Relaxed structures: P4/mmm TiAl(001) on Ima2 Sr2In2O5(100)

9 cells of TiAl(001) on 2 of Sr2In2O5(100), with [010] along [01-1]; the film is strained by +1.8% and −2.2% in the plane and +0.4% along its normal. The learned potential PET-MAD placed the film on the substrate, for up to three pairs of terminations. DFT then relaxed up to 6 Å on each side of the interface, with the rest of the substrate held and the rest of the film rigid, and the same atoms of each slab alone.

The interface (27 Al, 24 In, 60 O, 24 Sr and 27 Ti atoms), relaxed in r2SCAN+rVV10:
162
Lattice="5.8194 6.0588 0 -5.8194 6.0588 0 0 0 50.4" pbc="T T F"
O -2.918 3.75 7.283
O 2.901 3.75 7.283
In -2.977 5.621 7.617
In 2.843 5.621 7.617
O -3.175 6.617 9.301
O 2.644 6.617 9.301
O -0.333 2.569 9.493
O -0.333 8.628 9.493
Sr -2.775 2.961 9.676
Sr -2.775 9.02 9.676
Sr 0.003 0.275 9.973
Sr 0.003 6.334 9.973
O -4.378 4.578 11.303
O 1.442 4.578 11.303
O -1.481 4.659 11.316
O 4.338 4.659 11.316
In -0.044 3.071 11.504
In -0.044 9.13 11.504
In -2.956 6.096 11.648
In 2.863 6.096 11.648
O 1.397 1.531 11.853
O -1.492 7.551 11.934
O 1.397 7.59 11.853
O 4.327 7.551 11.934
Sr -2.884 3.174 13.269
Sr 2.935 3.174 13.269
Sr 0.026 5.915 13.269
Sr 0.026 11.973 13.269
O -0.298 3.508 13.763
O -3.207 5.58 13.763
O 2.612 5.58 13.763
O -0.298 9.567 13.763
O -0.631 0.711 15.534
In 0.189 2.652 15.534
In -2.721 6.436 15.534
In 3.099 6.436 15.534
O -0.631 6.77 15.534
O -3.541 8.377 15.534
O 2.279 8.377 15.534
In 0.189 8.711 15.534
O -0.298 3.508 17.306
O -3.207 5.58 17.306
O 2.612 5.58 17.306
O -0.298 9.567 17.306
Sr -2.884 3.174 17.8
Sr 2.935 3.174 17.8
Sr 0.026 5.915 17.8
Sr 0.026 11.973 17.8
O 1.429 1.55 19.231
O -1.481 7.538 19.231
O 4.338 7.538 19.231
O 1.429 7.609 19.231
In -0.049 3.029 19.498
In -2.959 6.059 19.498
In 2.86 6.059 19.498
In -0.049 9.088 19.498
O 1.428 4.509 19.765
O -1.481 4.579 19.765
O 4.338 4.579 19.765
O 1.429 10.568 19.765
Sr 0.026 0.144 21.196
Sr 0.026 6.203 21.196
Sr -2.884 8.944 21.196
Sr 2.935 8.944 21.196
O -0.298 2.551 21.69
O -3.207 6.537 21.69
O 2.612 6.537 21.69
O -0.298 8.61 21.69
In 0.189 3.407 23.461
O -3.541 3.741 23.461
O 2.279 3.741 23.461
O -0.631 5.347 23.461
In -2.721 5.682 23.461
In 3.099 5.682 23.461
In 0.189 9.465 23.461
O -0.631 11.406 23.461
O -0.298 2.551 25.233
O -3.207 6.537 25.233
O 2.612 6.537 25.233
O -0.298 8.61 25.233
Sr 0.025 0.162 25.649
Sr -2.87 8.905 25.737
Sr 2.873 8.952 25.735
Sr 0.026 6.218 25.758
O 1.247 10.677 27.084
In -0.056 3.042 27.311
O 4.165 4.414 27.321
O -1.688 4.332 27.379
In -2.966 6.066 27.428
In 2.887 6.113 27.423
In -0.098 9.064 27.374
O 1.21 4.726 27.521
O -1.295 1.365 27.572
O -1.306 7.333 27.631
O 1.531 7.75 27.62
O 1.573 1.78 27.703
Sr 0.003 11.927 29.025
Sr 2.676 9.27 29.242
Sr 2.796 3.461 29.368
O -3.448 5.564 29.421
Sr 0.253 6.282 29.365
O 2.886 5.933 29.573
O -0.061 9.162 29.714
In -3.038 6.437 31.216
In 3.819 6.919 31.213
Ti -0.291 9.114 31.53
O 1.202 3.938 31.552
O -1.96 10.016 31.703
O 1.577 9.123 32.076
Ti 2.438 3.001 32.794
Ti 0.356 4.786 32.94
Ti 0.339 0.786 33.067
Ti -1.75 2.836 33.085
Ti 1.7 7.467 33.147
Ti -3.808 4.589 33.212
Ti 4.195 5.053 33.231
Ti -1.424 6.882 33.216
Al 0.339 2.879 34.998
Al 2.204 4.92 35.03
Al -3.548 6.943 35.027
Al -1.577 8.958 35.032
Al -1.634 4.851 35.082
Al 4.147 7.009 35.096
Al 0.274 6.851 35.24
Al 0.283 11.033 35.173
Al 2.261 8.955 35.269
Ti 0.33 0.915 37.113
Ti -1.612 2.888 37.147
Ti -3.584 4.918 37.123
Ti 0.309 4.859 37.132
Ti 4.169 4.916 37.054
Ti -1.651 6.931 37.078
Ti 2.22 6.919 37.132
Ti 2.253 2.895 37.157
Ti 0.284 8.965 37.189
Al 0.302 2.892 39.139
Al -1.637 4.912 39.139
Al 2.242 4.912 39.139
Al -3.577 6.931 39.139
Al 0.303 6.931 39.139
Al 4.182 6.931 39.139
Al -1.637 8.951 39.139
Al 2.242 8.951 39.139
Al 0.303 10.97 39.139
Ti 0.304 0.872 41.185
Ti -1.636 2.892 41.185
Ti 2.243 2.892 41.185
Ti -3.576 4.911 41.185
Ti 0.304 4.911 41.185
Ti 4.183 4.911 41.185
Ti -1.636 6.931 41.185
Ti 2.243 6.931 41.185
Ti 0.304 8.95 41.185
Al 0.303 2.893 43.114
Al -1.637 4.913 43.114
Al 2.242 4.913 43.114
Al -3.577 6.933 43.114
Al 0.302 6.932 43.114
Al 4.182 6.933 43.114
Al -1.637 8.952 43.114
Al 2.242 8.952 43.114
Al 0.303 10.972 43.114

The strained slab of P4/mmm TiAl(001) alone (27 Al and 27 Ti atoms), relaxed in r2SCAN+rVV10:
54
Lattice="5.8194 6.0588 0 -5.8194 6.0588 0 0 0 23.04" pbc="T T F"
Ti 0.276 0.862 6.535
Ti -1.663 2.881 6.535
Ti 2.216 2.881 6.535
Ti -3.603 4.901 6.535
Ti 0.276 4.901 6.535
Ti 4.156 4.901 6.535
Ti -1.663 6.921 6.535
Ti 2.216 6.921 6.535
Ti 0.276 8.94 6.535
Al 0.276 2.881 8.475
Al -1.663 4.901 8.475
Al 2.216 4.901 8.475
Al -3.603 6.921 8.475
Al 0.277 6.921 8.475
Al 4.156 6.921 8.475
Al -1.663 8.94 8.475
Al 2.216 8.94 8.475
Al 0.277 10.96 8.475
Ti 0.277 0.862 10.516
Ti -1.663 2.882 10.516
Ti 2.216 2.882 10.516
Ti -3.603 4.901 10.516
Ti 0.277 4.901 10.516
Ti 4.156 4.901 10.516
Ti -1.663 6.921 10.516
Ti 2.216 6.921 10.516
Ti 0.277 8.94 10.516
Al 0.277 2.882 12.519
Al -1.663 4.901 12.519
Al 2.217 4.901 12.519
Al -3.603 6.921 12.519
Al 0.277 6.921 12.519
Al 4.157 6.921 12.519
Al -1.663 8.94 12.519
Al 2.217 8.94 12.519
Al 0.277 10.96 12.519
Ti 0.278 0.862 14.565
Ti -1.662 2.881 14.565
Ti 2.218 2.881 14.565
Ti -3.602 4.901 14.565
Ti 0.278 4.901 14.565
Ti 4.158 4.901 14.565
Ti -1.662 6.92 14.565
Ti 2.218 6.921 14.565
Ti 0.278 8.94 14.565
Al 0.277 2.883 16.494
Al -1.663 4.903 16.494
Al 2.217 4.903 16.494
Al -3.603 6.922 16.494
Al 0.277 6.922 16.494
Al 4.157 6.922 16.494
Al -1.663 8.942 16.494
Al 2.217 8.942 16.494
Al 0.277 10.961 16.494
